Computed properties of LiCuIn2Se2S2 (C2)

LiCuIn2Se2S2 was modelled from LiCuAl2Se4 (I-4; itself a constructed crystal) by making a 1 + 1 superlattice of Se and S (001) planes, then replacing Al by In.

How was it computed?
Structure relaxed by HSE06 in the program VASP. Relaxed separately: r2SCAN (VASP) and the machine-learned potential PET-OMAD-S+D3(BJ).

Computing times, on virtual CPUs of a shared Intel Xeon server
Method | k-points | One run
HSE06 (VASP) | 3×3×3 | 8.3 min on 12 CPUs
r2SCAN (VASP) | 5×5×5 | 4.6 min on 4 CPUs
r2SCAN+rVV10 (VASP) | 5×5×5 | 16 min on 2 CPUs
r2SCAN-L (VASP) | 5×5×5 | 16 min on 4 CPUs
PET-OMAD-S+D3(BJ) | n/a | under 1 s on 1 CPU
One run is the wall time to compute the 8-atom cell from scratch, at fixed geometry with those k-points, plus any analysis of its bands, orbitals and charges, which differs between methods. Semilocal runs correct the energies, forces and stresses of HSE06 (VASP) for a coarse k-mesh, and a single run's time leaves them out.

The formation energy's elemental references include the S8 molecule. The HSE06 k-mesh is coarse, which can put its gap about 0.05 eV off.

Where are the atoms?
data_LiCuIn2Se2S2
_symmetry_space_group_name_H-M 'C2'
_symmetry_Int_Tables_number 5
_cell_length_a 8.083
_cell_length_b 11.481
_cell_length_c 5.709
_cell_angle_alpha 90
_cell_angle_beta 134.27
_cell_angle_gamma 90
loop_
_atom_site_label
_atom_site_fract_x
_atom_site_fract_y
_atom_site_fract_z
Li1 0 0.9862 0
In1 0 0.4974 0
In2 0 0.2508 0.5
Cu1 0 0.7644 0.5
S1 0.2546 0.3728 0.4979
Se1 0.2544 0.1278 0.0288

What does the calculation predict?
Property | HSE06 | r2SCAN | PET-OMAD-S+D3(BJ)
Band gap (eV) | 1.83 | 0.99 | n/a
Formation energy (eV/atom) | −0.819 | −0.847 | −0.674
Volume per atom (Å³) | 23.71 | 23.55 | 22.19
Bulk modulus (GPa) | n/a | n/a | 54
Harmonic-mean electron mass (m_e) | 0.188 | 0.162 | n/a
Harmonic-mean hole mass (m_e) | 0.45 | 0.46 | n/a

In HSE06 the gap is direct; the valence edge is mainly Cu d, Se p and S p.

What is known of its stability?
At 0 K, PET-OMAD-S+D3(BJ) finds no imaginary vibration in a supercell of 64 atoms.